Relaxed structures from a DFT study of interstitial B at the metastable form of the coincidence interface of Si-terminated NiSi2(111) with O-terminated α-quartz SiO2(0001)

They can include metastable forms and reference structures, such as a clean host or a free molecule. Learned potentials proposed many of the starting structures, and made any amorphous part.

A slab (Ni37O48Si94, net moment 3.8 μB), relaxed in r2SCAN with the first 33 atoms held:
179
Lattice="9.52 3.2978 0 -7.616 6.5957 0 0 0 39.92" pbc="T T F"
Si -4.725 6.438 15.118
Si 0.007 7.894 15.111
Si -1.216 3.281 15.294
Si 3.422 4.505 15.457
O 3.299 1.285 15.722
O 0.062 6.481 15.89
O -1.65 4.631 16.091
O -0.281 2.346 16.247
O 0.057 9.114 16.187
O -5.008 5.403 16.331
O 2.869 5.795 16.277
O 3.897 3.492 16.68
Si -0.904 5.771 17.042
Si 3.814 1.872 17.183
Si 0.181 2.374 17.831
Si 2.185 5.782 17.799
Si 0.182 8.958 17.827
Si -5.48 5.61 17.904
Si 5.989 5.664 18.043
Ni -1.783 7.681 18.413
Ni 2.107 1.283 18.648
Ni 0.314 4.602 18.624
Ni 4.049 4.513 18.654
Ni 2.094 7.889 18.708
Ni -3.618 4.494 18.822
Ni 7.812 4.509 18.758
Si 5.904 3.304 19.25
Si 0.221 0.179 19.264
Si 2.149 3.438 19.348
Si -1.619 3.474 19.327
Si -3.626 6.698 19.329
Si 3.986 6.716 19.282
Si 0.19 6.78 19.31
O 2.367 9.023 6.498
O -2.161 7.375 6.634
O 0.921 4.119 6.865
O 5.604 5.746 6.886
O 2.716 2.307 7.58
O 7.405 3.977 7.665
O -0.724 0.844 8.048
Si 1.933 9.235 8.041
O 4.071 2.455 8.069
Si 1.759 3.574 8.132
Si -2.754 7.575 8.123
Si 6.478 5.286 8.164
O -3.749 6.403 8.602
O 0.891 8.163 8.634
O -2.022 3.091 8.764
O 2.733 4.647 8.853
O -6.349 6.037 9.071
O 0.669 3.003 9.191
O 5.406 4.818 9.291
O -1.66 7.823 9.289
Si -4.89 6.228 9.723
Si -0.812 3.177 9.827
Si -0.181 8.155 9.831
Si 3.929 4.666 9.937
O -0.833 4.639 10.507
O 7.409 2.966 10.631
O -4.493 4.936 10.626
O 2.663 0.951 10.653
O 3.829 3.348 10.87
O 3.706 5.945 10.899
O 0.283 7.015 10.877
O -1.077 2.081 10.984
Si 3.141 2.119 11.643
Si -0.283 5.692 11.583
Si 7.876 4.063 11.708
Si 4.317 7.217 11.66
O 3.103 8.006 12.36
O 1.822 2.608 12.459
O 0.938 5.093 12.478
O -1.552 6.091 12.5
O 4.266 1.532 12.645
O 9.079 3.497 12.617
O 6.614 4.412 12.676
O 5.367 6.722 12.804
Si 1.166 3.764 13.372
Si -2.432 7.06 13.414
Si 2.333 8.979 13.363
Si 5.895 5.463 13.666
O -0.311 3.441 13.963
O -3.429 6.056 14.233
O 1.32 8.034 14.207
O -6.095 6.473 14.27
O -1.41 7.942 14.333
O 4.644 4.796 14.465
O 2.167 3.958 14.629
O -2.599 2.599 14.844
Si -1.713 7.782 20.761
Si 2.131 1.244 20.897
Si 0.26 4.537 20.886
Si 4.039 4.471 20.884
Si 2.123 7.83 20.937
Si -3.538 4.55 21.003
Si 7.847 4.53 20.964
Ni 0.229 0.138 21.74
Ni -1.633 3.43 21.749
Ni 5.943 3.376 21.675
Ni -3.591 6.743 21.743
Ni 0.201 6.739 21.717
Ni 4.049 6.691 21.679
Ni 2.145 3.432 21.762
Si -5.486 5.613 22.44
Si 2.117 5.637 22.433
Si 5.96 5.597 22.418
Si 0.252 2.327 22.473
Si 4.04 2.323 22.464
Si -1.678 5.641 22.46
Si 0.229 8.922 22.454
Si 0.229 0.132 24.047
Si -1.657 3.432 24.038
Si 2.143 3.429 24.046
Si 5.938 3.408 23.993
Si -3.583 6.731 24.032
Si 0.21 6.737 24.021
Si 4.036 6.715 24.004
Ni 0.247 2.332 24.818
Ni 4.046 2.322 24.813
Ni -5.479 5.608 24.795
Ni -1.688 5.636 24.799
Ni 2.114 5.646 24.784
Ni 5.949 5.611 24.751
Ni 0.217 8.93 24.808
Si 4.03 4.529 25.507
Si 2.146 1.217 25.575
Si -3.571 4.507 25.566
Si 0.212 4.538 25.561
Si 7.852 4.535 25.565
Si -1.678 7.823 25.598
Si 2.125 7.836 25.568
Si 0.248 2.337 27.145
Si 4.048 2.303 27.148
Si -5.455 5.614 27.148
Si -1.692 5.647 27.134
Si 2.112 5.644 27.124
Si 5.947 5.604 27.097
Si 0.229 8.933 27.149
Ni 4.018 4.507 27.782
Ni 2.154 1.212 27.89
Ni -3.547 4.485 27.884
Ni 7.868 4.546 27.874
Ni 0.193 4.56 27.864
Ni -1.673 7.825 27.93
Ni 2.136 7.848 27.874
Si 2.101 3.436 28.631
Si 4.031 6.694 28.623
Si 0.254 0.144 28.715
Si 5.942 3.446 28.655
Si -3.569 6.684 28.725
Si 0.234 6.766 28.704
Si -1.658 3.421 28.76
Si 4.023 4.417 30.112
Si 7.928 4.522 30.239
Si 0.177 4.662 30.228
Si 2.256 1.267 30.313
Si -3.539 4.408 30.299
Si 2.157 7.851 30.263
Si -1.751 7.88 30.417
Ni 4.038 6.636 30.832
Ni 6.015 3.549 30.886
Ni 1.986 3.565 30.859
Ni 0.35 0.149 30.986
Ni -3.589 6.525 30.979
Ni 0.223 6.852 30.969
Ni -1.567 3.39 31.099
Ni 4.007 2.328 31.326
Si -5.471 5.488 31.836
Si -1.665 5.686 31.82
Si 0.22 9.033 31.787
Si 0.353 2.276 31.964
Si 5.892 5.6 31.957
Si 1.947 5.76 31.979
Ni 3.795 4.6 32.343
Si 2.615 2.777 33.023
Si -0.543 4.28 33.339
Si 3.963 6.769 33.268
Si -1.739 2.314 33.405
Si 9.233 3.545 33.408

A slab (BNi37O48Si94, net moment 3.8 μB), relaxed in r2SCAN with the first 33 atoms held:
180
Lattice="9.52 3.2978 0 -7.616 6.5957 0 0 0 39.92" pbc="T T F"
Si -4.725 6.438 15.118
Si 0.007 7.894 15.111
Si -1.216 3.281 15.294
Si 3.422 4.505 15.457
O 3.299 1.285 15.722
O 0.062 6.481 15.89
O -1.65 4.631 16.091
O -0.281 2.346 16.247
O 0.057 9.114 16.187
O -5.008 5.403 16.331
O 2.869 5.795 16.277
O 3.897 3.492 16.68
Si -0.904 5.771 17.042
Si 3.814 1.872 17.183
Si 0.181 2.374 17.831
Si 2.185 5.782 17.799
Si 0.182 8.958 17.827
Si -5.48 5.61 17.904
Si 5.989 5.664 18.043
Ni -1.783 7.681 18.413
Ni 2.107 1.283 18.648
Ni 0.314 4.602 18.624
Ni 4.049 4.513 18.654
Ni 2.094 7.889 18.708
Ni -3.618 4.494 18.822
Ni 7.812 4.509 18.758
Si 5.904 3.304 19.25
Si 0.221 0.179 19.264
Si 2.149 3.438 19.348
Si -1.619 3.474 19.327
Si -3.626 6.698 19.329
Si 3.986 6.716 19.282
Si 0.19 6.78 19.31
O 2.367 9.023 6.497
O -2.16 7.374 6.634
O 0.921 4.118 6.863
O 5.605 5.746 6.884
O 2.716 2.306 7.581
O 7.405 3.977 7.664
O -0.724 0.844 8.047
Si 1.933 9.235 8.04
O 4.071 2.455 8.067
Si 1.759 3.573 8.132
Si -2.754 7.574 8.122
Si 6.478 5.286 8.164
O -3.749 6.403 8.602
O 0.891 8.163 8.633
O -2.022 3.091 8.764
O 2.733 4.646 8.852
O -6.349 6.037 9.07
O 0.668 3.004 9.19
O 5.406 4.818 9.29
O -1.66 7.823 9.288
Si -4.89 6.227 9.723
Si -0.812 3.177 9.827
Si -0.18 8.155 9.831
Si 3.929 4.665 9.936
O -0.833 4.638 10.508
O 7.409 2.966 10.63
O -4.494 4.936 10.626
O 2.663 0.95 10.654
O 3.83 3.347 10.868
O 3.706 5.945 10.898
O 0.284 7.015 10.876
O -1.077 2.08 10.984
Si 3.14 2.119 11.642
Si -0.283 5.693 11.583
Si 7.877 4.062 11.708
Si 4.317 7.215 11.66
O 3.103 8.004 12.361
O 1.822 2.61 12.458
O 0.937 5.095 12.479
O -1.553 6.093 12.498
O 4.264 1.533 12.646
O 9.081 3.496 12.615
O 6.615 4.41 12.677
O 5.369 6.72 12.802
Si 1.166 3.765 13.372
Si -2.433 7.061 13.414
Si 2.333 8.978 13.363
Si 5.896 5.462 13.666
O -0.31 3.442 13.964
O -3.429 6.056 14.233
O 1.319 8.034 14.206
O -6.095 6.473 14.27
O -1.41 7.942 14.333
O 4.644 4.796 14.465
O 2.167 3.958 14.629
O -2.599 2.599 14.843
Si -1.708 7.782 20.765
Si 2.132 1.242 20.895
Si 0.259 4.535 20.888
Si 4.038 4.473 20.884
Si 2.123 7.833 20.934
Si 7.843 4.536 20.961
Si -3.536 4.555 21.004
Ni 0.223 0.144 21.735
Ni 5.943 3.379 21.675
Ni 0.21 6.733 21.724
Ni 4.048 6.696 21.679
Ni -1.64 3.432 21.761
Ni 2.145 3.427 21.762
Ni -3.586 6.748 21.752
Si -5.49 5.621 22.432
Si 2.124 5.63 22.442
Si 5.952 5.597 22.427
Si 0.226 8.921 22.449
Si 0.25 2.33 22.474
Si 4.041 2.33 22.477
Si -1.673 5.644 22.468
Si 0.219 0.14 24.038
Si -1.668 3.433 24.047
Si 2.149 3.418 24.047
Si 5.94 3.412 23.994
Si -3.575 6.74 24.039
Si 0.226 6.727 24.026
Si 4.028 6.72 24.003
Ni 0.24 2.334 24.82
Ni 4.062 2.334 24.833
Ni -5.489 5.628 24.78
Ni -1.674 5.643 24.814
Ni 2.135 5.617 24.798
Ni 5.922 5.611 24.77
Ni 0.219 8.925 24.802
Si -3.578 4.519 25.525
Si 7.838 4.534 25.537
Si 2.127 7.817 25.537
Si 2.151 1.235 25.569
Si 0.222 4.533 25.577
Si 4.031 4.518 25.601
Si -1.669 7.827 25.616
Si 0.244 2.337 27.141
Si -5.477 5.625 27.117
Si -1.685 5.649 27.142
Si 2.118 5.602 27.145
Si 5.914 5.605 27.118
Si 0.214 8.922 27.137
Si 4.065 2.316 27.171
Ni -3.58 4.52 27.815
Ni 7.834 4.542 27.829
Ni 2.123 7.802 27.824
Ni 2.164 1.235 27.881
Ni 0.194 4.532 27.893
Ni 4.02 4.492 27.943
Ni -1.656 7.827 27.959
Si 0.244 0.121 28.547
Si 4.031 6.709 28.646
Si -1.719 3.426 28.708
Si -3.564 6.712 28.71
Si 0.229 6.726 28.747
Si 2.089 3.408 28.753
Si 5.957 3.404 28.775
Si 7.871 4.508 30.142
Si -3.608 4.484 30.16
Si 0.119 4.533 30.223
Si 2.147 7.798 30.172
Si 2.263 1.248 30.324
Si 4.027 4.395 30.324
Si -1.709 7.777 30.501
Ni 0.276 0.114 30.734
Ni 4.001 6.739 30.886
Ni -1.772 3.376 31.01
Ni 1.864 3.401 31.032
Ni -3.59 6.586 30.966
Ni 0.331 6.685 31.034
Ni 6.182 3.394 31.055
Ni 4.019 2.42 31.545
Si 0.078 2.12 31.682
Si -5.515 5.63 31.755
Si 2.275 5.598 31.846
Si 0.398 8.844 31.782
B -2.774 5.114 32.13
Si -0.844 5.315 32.382
Si -3.909 3.56 32.536
Ni 4.645 4.869 32.471
Si 6.95 4.888 32.605
Si 2.171 9.623 33.123
Si 2.93 3.633 33.221
Si 0.641 3.681 33.42
Si -0.627 1.721 34.044

A slab (Ni37O48Si94, net moment 3.8 μB), relaxed in r2SCAN with the first 33 atoms held:
179
Lattice="9.52 3.2978 0 -7.616 6.5957 0 0 0 39.92" pbc="T T F"
Si -4.725 6.438 15.118
Si 0.007 7.894 15.111
Si -1.216 3.281 15.294
Si 3.422 4.505 15.457
O 3.299 1.285 15.722
O 0.062 6.481 15.89
O -1.65 4.631 16.091
O -0.281 2.346 16.247
O 0.057 9.114 16.187
O -5.008 5.403 16.331
O 2.869 5.795 16.277
O 3.897 3.492 16.68
Si -0.904 5.771 17.042
Si 3.814 1.872 17.183
Si 0.181 2.374 17.831
Si 2.185 5.782 17.799
Si 0.182 8.958 17.827
Si -5.48 5.61 17.904
Si 5.989 5.664 18.043
Ni -1.783 7.681 18.413
Ni 2.107 1.283 18.648
Ni 0.314 4.602 18.624
Ni 4.049 4.513 18.654
Ni 2.094 7.889 18.708
Ni -3.618 4.494 18.822
Ni 7.812 4.509 18.758
Si 5.904 3.304 19.25
Si 0.221 0.179 19.264
Si 2.149 3.438 19.348
Si -1.619 3.474 19.327
Si -3.626 6.698 19.329
Si 3.986 6.716 19.282
Si 0.19 6.78 19.31
O 2.373 9.025 6.5
O -2.161 7.375 6.631
O 0.921 4.118 6.864
O 5.607 5.746 6.882
O 2.715 2.305 7.581
O 7.408 3.977 7.664
O -0.722 0.845 8.047
Si 1.936 9.236 8.041
O 4.071 2.454 8.066
Si 1.76 3.573 8.132
Si -2.754 7.574 8.12
Si 6.479 5.287 8.162
O -3.749 6.403 8.601
O 0.892 8.164 8.632
O -2.022 3.091 8.762
O 2.734 4.646 8.852
O -6.348 6.037 9.074
O 0.669 3.005 9.191
O 5.407 4.818 9.288
O -1.659 7.822 9.285
Si -4.888 6.23 9.723
Si -0.812 3.176 9.827
Si -0.18 8.153 9.829
Si 3.93 4.668 9.935
O -0.834 4.636 10.511
O 7.407 2.963 10.631
O -4.491 4.941 10.63
O 2.667 0.956 10.651
O 3.831 3.352 10.871
O 3.707 5.95 10.893
O 0.285 7.012 10.872
O -1.078 2.077 10.982
Si 3.141 2.123 11.642
Si -0.283 5.693 11.583
Si 7.876 4.06 11.707
Si 4.318 7.218 11.66
O 3.104 8.003 12.362
O 1.821 2.611 12.457
O 0.937 5.096 12.48
O -1.553 6.095 12.496
O 4.263 1.535 12.647
O 9.081 3.495 12.615
O 6.615 4.409 12.677
O 5.369 6.719 12.801
Si 1.166 3.766 13.372
Si -2.433 7.062 13.414
Si 2.333 8.978 13.363
Si 5.896 5.461 13.666
O -0.31 3.442 13.964
O -3.429 6.056 14.233
O 1.319 8.034 14.207
O -6.096 6.474 14.27
O -1.41 7.942 14.334
O 4.644 4.796 14.465
O 2.167 3.958 14.629
O -2.599 2.6 14.843
Si -1.709 7.781 20.765
Si 2.131 1.242 20.895
Si 0.258 4.533 20.889
Si 4.036 4.473 20.884
Si 2.122 7.833 20.934
Si 7.841 4.535 20.961
Si -3.538 4.553 21.004
Ni 0.221 0.144 21.731
Ni 5.941 3.377 21.673
Ni 0.21 6.733 21.72
Ni 4.045 6.695 21.68
Ni -1.641 3.431 21.762
Ni 2.144 3.427 21.763
Ni -3.587 6.748 21.751
Si -5.492 5.621 22.432
Si 2.121 5.629 22.442
Si 5.95 5.595 22.424
Si 0.225 8.92 22.446
Si 0.249 2.328 22.477
Si 4.04 2.329 22.478
Si -1.674 5.644 22.468
Si 0.218 0.138 24.034
Si -1.665 3.432 24.049
Si 2.146 3.419 24.049
Si 5.936 3.409 23.991
Si -3.578 6.74 24.039
Si 0.224 6.726 24.024
Si 4.028 6.718 24.004
Ni 0.241 2.33 24.825
Ni 4.056 2.333 24.837
Ni -5.49 5.627 24.779
Ni -1.675 5.644 24.811
Ni 2.129 5.619 24.799
Ni 5.925 5.606 24.764
Ni 0.216 8.922 24.796
Si -3.579 4.515 25.523
Si 7.838 4.529 25.54
Si 2.124 7.819 25.537
Si 2.148 1.231 25.577
Si 0.218 4.531 25.582
Si 4.029 4.521 25.593
Si -1.672 7.829 25.618
Si 0.243 2.333 27.148
Si -5.482 5.625 27.117
Si 2.111 5.605 27.146
Si 5.917 5.602 27.108
Si -1.687 5.653 27.141
Si 0.214 8.923 27.134
Si 4.053 2.325 27.175
Ni -3.58 4.514 27.81
Ni 7.836 4.535 27.836
Ni 2.121 7.809 27.824
Ni 2.163 1.23 27.896
Ni 0.184 4.533 27.901
Ni 4.014 4.505 27.929
Ni -1.662 7.839 27.961
Si 0.243 0.118 28.571
Si 4.026 6.719 28.65
Si -1.72 3.413 28.7
Si 2.082 3.418 28.748
Si -3.568 6.707 28.695
Si 0.232 6.73 28.73
Si 5.947 3.434 28.77
Si -3.606 4.493 30.148
Si 7.891 4.509 30.159
Si 2.145 7.814 30.192
Si 4.01 4.44 30.302
Si 0.095 4.551 30.263
Si 2.262 1.264 30.358
Si -1.714 7.853 30.447
Ni 0.299 0.132 30.769
Ni -3.55 6.614 30.938
Ni 3.985 6.747 30.882
Ni -1.798 3.375 31.012
Ni 1.863 3.443 31.027
Ni 0.273 6.717 31
Ni 6.17 3.451 31.068
Ni 4.027 2.433 31.471
Si 0.087 2.178 31.706
Si -5.45 5.623 31.845
Si -1.643 5.605 31.785
Si 0.38 8.864 31.784
Si 2.215 5.624 31.897
Ni 4.571 4.88 32.451
Si -3.908 3.657 32.554
Si 6.911 4.965 32.621
Si 2.162 9.623 33.139
Si 2.974 3.498 33.189
Si 0.705 3.741 33.501
Si -0.62 1.744 34.031

A slab (BNi37O48Si94, net moment 3.8 μB), relaxed in r2SCAN with the first 33 atoms held:
180
Lattice="9.52 3.2978 0 -7.616 6.5957 0 0 0 39.92" pbc="T T F"
Si -4.725 6.438 15.118
Si 0.007 7.894 15.111
Si -1.216 3.281 15.294
Si 3.422 4.505 15.457
O 3.299 1.285 15.722
O 0.062 6.481 15.89
O -1.65 4.631 16.091
O -0.281 2.346 16.247
O 0.057 9.114 16.187
O -5.008 5.403 16.331
O 2.869 5.795 16.277
O 3.897 3.492 16.68
Si -0.904 5.771 17.042
Si 3.814 1.872 17.183
Si 0.181 2.374 17.831
Si 2.185 5.782 17.799
Si 0.182 8.958 17.827
Si -5.48 5.61 17.904
Si 5.989 5.664 18.043
Ni -1.783 7.681 18.413
Ni 2.107 1.283 18.648
Ni 0.314 4.602 18.624
Ni 4.049 4.513 18.654
Ni 2.094 7.889 18.708
Ni -3.618 4.494 18.822
Ni 7.812 4.509 18.758
Si 5.904 3.304 19.25
Si 0.221 0.179 19.264
Si 2.149 3.438 19.348
Si -1.619 3.474 19.327
Si -3.626 6.698 19.329
Si 3.986 6.716 19.282
Si 0.19 6.78 19.31
O 2.368 9.024 6.498
O -2.162 7.373 6.634
O 0.919 4.119 6.866
O 5.605 5.747 6.884
O 2.716 2.307 7.58
O 7.406 3.977 7.664
O -0.723 0.845 8.048
Si 1.933 9.235 8.041
O 4.071 2.455 8.068
Si 1.759 3.573 8.132
Si -2.755 7.574 8.122
Si 6.478 5.287 8.163
O -3.75 6.403 8.602
O 0.891 8.163 8.633
O -2.022 3.091 8.764
O 2.733 4.646 8.853
O -6.349 6.037 9.072
O 0.669 3.002 9.191
O 5.406 4.818 9.29
O -1.66 7.822 9.288
Si -4.89 6.228 9.723
Si -0.812 3.176 9.827
Si -0.181 8.154 9.83
Si 3.929 4.665 9.936
O -0.832 4.638 10.508
O 7.408 2.966 10.63
O -4.494 4.937 10.627
O 2.664 0.951 10.654
O 3.831 3.348 10.869
O 3.707 5.945 10.898
O 0.284 7.015 10.876
O -1.078 2.08 10.984
Si 3.14 2.12 11.643
Si -0.283 5.693 11.583
Si 7.877 4.061 11.708
Si 4.318 7.215 11.66
O 3.105 8.001 12.364
O 1.821 2.611 12.457
O 0.937 5.096 12.48
O -1.554 6.093 12.496
O 4.263 1.534 12.648
O 9.083 3.494 12.613
O 6.617 4.408 12.679
O 5.371 6.719 12.801
Si 1.166 3.766 13.372
Si -2.433 7.061 13.414
Si 2.334 8.977 13.363
Si 5.896 5.461 13.666
O -0.311 3.441 13.963
O -3.429 6.056 14.233
O 1.319 8.035 14.207
O -6.096 6.474 14.271
O -1.41 7.941 14.333
O 4.643 4.796 14.465
O 2.167 3.958 14.629
O -2.599 2.599 14.845
Si -1.713 7.781 20.763
Si 2.132 1.246 20.897
Si 0.258 4.538 20.886
Si 4.038 4.473 20.884
Si 2.123 7.833 20.936
Si 7.842 4.533 20.962
Si -3.538 4.554 21.003
Ni 0.225 0.145 21.736
Ni 5.941 3.375 21.675
Ni 0.205 6.737 21.718
Ni 4.049 6.694 21.68
Ni -1.638 3.432 21.754
Ni 2.143 3.434 21.762
Ni -3.592 6.746 21.751
Si -5.493 5.617 22.44
Si 2.12 5.637 22.434
Si 5.956 5.596 22.423
Si 0.249 2.332 22.472
Si 4.037 2.328 22.47
Si -1.676 5.643 22.46
Si 0.228 8.921 22.45
Si 0.226 0.141 24.041
Si -1.665 3.434 24.043
Si 2.144 3.428 24.045
Si 5.938 3.405 23.993
Si -3.588 6.733 24.039
Si 0.216 6.73 24.019
Si 4.037 6.712 24.005
Ni 0.241 2.342 24.821
Ni 4.045 2.327 24.823
Ni -5.493 5.611 24.795
Ni -1.686 5.638 24.803
Ni 2.126 5.634 24.786
Ni 5.943 5.6 24.762
Ni 0.227 8.925 24.799
Si -3.578 4.507 25.544
Si 2.136 1.223 25.563
Si 0.222 4.547 25.563
Si 4.032 4.529 25.553
Si 7.853 4.529 25.561
Si -1.67 7.827 25.581
Si 2.122 7.82 25.574
Si 4.041 2.325 27.145
Si 0.239 2.366 27.145
Si -5.488 5.612 27.138
Si -1.691 5.644 27.132
Si 2.136 5.63 27.132
Si 5.942 5.604 27.11
Si 0.234 8.935 27.136
Ni -3.575 4.489 27.848
Ni 2.131 1.233 27.869
Ni 4.039 4.513 27.866
Ni 7.872 4.546 27.87
Ni 0.205 4.58 27.868
Ni -1.669 7.835 27.905
Ni 2.12 7.817 27.89
Si -3.604 6.691 28.627
Si 0.253 0.153 28.684
Si -1.662 3.44 28.717
Si 2.097 3.455 28.664
Si 5.967 3.455 28.673
Si 4.047 6.698 28.686
Si 0.209 6.754 28.804
Si 7.903 4.56 30.243
Si -1.796 7.825 30.226
Si 2.14 7.87 30.204
Si 2.219 1.324 30.303
Si 4.041 4.419 30.262
Si -3.537 4.464 30.257
Si 0.161 4.667 30.254
Ni -3.656 6.618 30.842
Ni 0.306 0.191 30.948
Ni 1.984 3.516 30.888
Ni 6.064 3.483 30.914
Ni 4.071 6.723 30.931
Ni -1.614 3.442 30.985
Ni 0.219 6.903 31.126
Ni 4.089 2.335 31.688
Si -5.446 5.62 31.694
Si 5.918 5.595 31.827
Si 0.236 2.216 32.013
Si 0.593 9.072 32.093
B -1.252 8.508 32.173
Ni 3.508 4.828 32.415
Si -2.199 6.854 32.491
Si 2.44 6.977 32.528
Si 1.219 5.014 32.551
Si -1.106 4.826 32.828
Si 2.404 2.848 33.138
Si -1.768 2.69 33.356
Si 2.529 9.303 33.479

A slab (Ni37O48Si94, net moment 3.8 μB), relaxed in r2SCAN with the first 33 atoms held:
179
Lattice="9.52 3.2978 0 -7.616 6.5957 0 0 0 39.92" pbc="T T F"
Si -4.725 6.438 15.118
Si 0.007 7.894 15.111
Si -1.216 3.281 15.294
Si 3.422 4.505 15.457
O 3.299 1.285 15.722
O 0.062 6.481 15.89
O -1.65 4.631 16.091
O -0.281 2.346 16.247
O 0.057 9.114 16.187
O -5.008 5.403 16.331
O 2.869 5.795 16.277
O 3.897 3.492 16.68
Si -0.904 5.771 17.042
Si 3.814 1.872 17.183
Si 0.181 2.374 17.831
Si 2.185 5.782 17.799
Si 0.182 8.958 17.827
Si -5.48 5.61 17.904
Si 5.989 5.664 18.043
Ni -1.783 7.681 18.413
Ni 2.107 1.283 18.648
Ni 0.314 4.602 18.624
Ni 4.049 4.513 18.654
Ni 2.094 7.889 18.708
Ni -3.618 4.494 18.822
Ni 7.812 4.509 18.758
Si 5.904 3.304 19.25
Si 0.221 0.179 19.264
Si 2.149 3.438 19.348
Si -1.619 3.474 19.327
Si -3.626 6.698 19.329
Si 3.986 6.716 19.282
Si 0.19 6.78 19.31
O 2.375 9.02 6.502
O -2.169 7.372 6.628
O 0.909 4.11 6.87
O 5.608 5.741 6.877
O 2.71 2.299 7.582
O 7.41 3.972 7.659
O -0.722 0.839 8.05
Si 1.935 9.23 8.043
O 4.064 2.448 8.071
Si 1.753 3.565 8.135
Si -2.759 7.568 8.118
Si 6.479 5.28 8.158
O -3.752 6.396 8.598
O 0.89 8.158 8.631
O -2.026 3.085 8.762
O 2.728 4.638 8.853
O -6.351 6.03 9.079
O 0.664 2.996 9.197
O 5.404 4.807 9.28
O -1.662 7.816 9.283
Si -4.889 6.228 9.724
Si -0.818 3.172 9.829
Si -0.184 8.149 9.827
Si 3.928 4.663 9.931
O -0.839 4.634 10.508
O 2.667 0.959 10.644
O 7.402 2.961 10.626
O -4.489 4.945 10.637
O 3.831 3.355 10.877
O 3.711 5.952 10.881
O 0.28 7.01 10.873
O -1.09 2.077 10.987
Si 3.143 2.12 11.642
Si -0.284 5.687 11.582
Si 7.88 4.05 11.706
Si 4.329 7.209 11.659
O 3.12 7.981 12.384
O 1.824 2.603 12.462
O 0.94 5.087 12.473
O -1.548 6.087 12.505
O 4.268 1.527 12.64
O 9.101 3.481 12.589
O 6.631 4.385 12.696
O 5.39 6.7 12.785
Si 1.167 3.761 13.371
Si -2.431 7.057 13.415
Si 2.34 8.971 13.362
Si 5.904 5.449 13.667
O -0.31 3.44 13.963
O -3.431 6.054 14.232
O 1.316 8.038 14.204
O -6.097 6.475 14.272
O -1.412 7.94 14.336
O 4.644 4.795 14.465
O 2.167 3.959 14.629
O -2.599 2.597 14.848
Si -1.713 7.781 20.763
Si 2.131 1.245 20.896
Si 0.259 4.532 20.884
Si 4.036 4.47 20.884
Si 2.125 7.829 20.935
Si 7.84 4.531 20.962
Si -3.533 4.551 21.003
Ni 0.224 0.142 21.728
Ni 5.938 3.376 21.682
Ni -3.592 6.745 21.747
Ni 0.206 6.732 21.709
Ni 4.053 6.693 21.675
Ni -1.632 3.428 21.759
Ni 2.14 3.429 21.767
Si -5.493 5.616 22.434
Si 2.123 5.635 22.428
Si 5.958 5.598 22.425
Si 0.228 8.916 22.442
Si 0.251 2.322 22.481
Si 4.035 2.324 22.473
Si -1.676 5.642 22.455
Si 0.219 0.132 24.035
Si -1.655 3.429 24.048
Si 5.936 3.407 23.999
Si -3.593 6.732 24.034
Si 0.221 6.72 24.01
Si 4.045 6.712 23.999
Si 2.142 3.42 24.05
Ni 0.244 2.32 24.841
Ni 4.041 2.322 24.827
Ni -5.502 5.611 24.784
Ni -1.689 5.641 24.791
Ni 2.14 5.634 24.776
Ni 5.951 5.61 24.767
Ni 0.222 8.91 24.785
Si -3.585 4.522 25.537
Si 0.225 4.544 25.531
Si 4.041 4.524 25.548
Si 2.145 1.209 25.593
Si 7.846 4.509 25.558
Si -1.675 7.826 25.587
Si 2.119 7.818 25.571
Si -5.502 5.616 27.136
Si -1.697 5.649 27.114
Si 2.146 5.625 27.117
Si 5.945 5.618 27.11
Si 0.227 8.918 27.121
Si 0.247 2.328 27.164
Si 4.041 2.317 27.154
Ni -3.589 4.529 27.84
Ni 0.207 4.571 27.814
Ni 2.158 1.206 27.924
Ni 4.057 4.511 27.856
Ni 7.848 4.501 27.865
Ni -1.67 7.831 27.915
Ni 2.107 7.813 27.891
Si -1.677 3.422 28.597
Si 2.105 3.452 28.641
Si 0.242 0.145 28.709
Si 5.957 3.456 28.739
Si -3.576 6.698 28.747
Si 4.035 6.706 28.674
Si 0.224 6.728 28.776
Si -3.545 4.508 30.228
Si 4.039 4.456 30.227
Si 0.174 4.616 30.176
Si -1.718 7.899 30.192
Si 2.124 7.869 30.222
Si 7.88 4.524 30.255
Si 2.278 1.283 30.381
Ni -1.644 3.413 30.802
Ni 1.977 3.527 30.856
Ni 4.093 6.794 30.918
Ni 0.287 0.192 30.97
Ni 6.057 3.503 31.026
Ni -3.472 6.611 31.041
Ni 0.183 6.776 31.135
Ni 3.997 2.377 31.624
Si -5.443 5.685 31.792
Si 5.965 5.682 31.901
Si 0.344 9.009 31.939
Si 0.183 2.34 31.961
Si -1.643 5.445 31.973
Ni 3.602 4.86 32.353
Si 2.468 6.949 32.523
Si 1.204 4.986 32.597
Si -1.835 7.91 32.655
Si 2.378 2.956 33.154
Si -1.689 3.365 33.228
Si 2.287 9.261 33.421
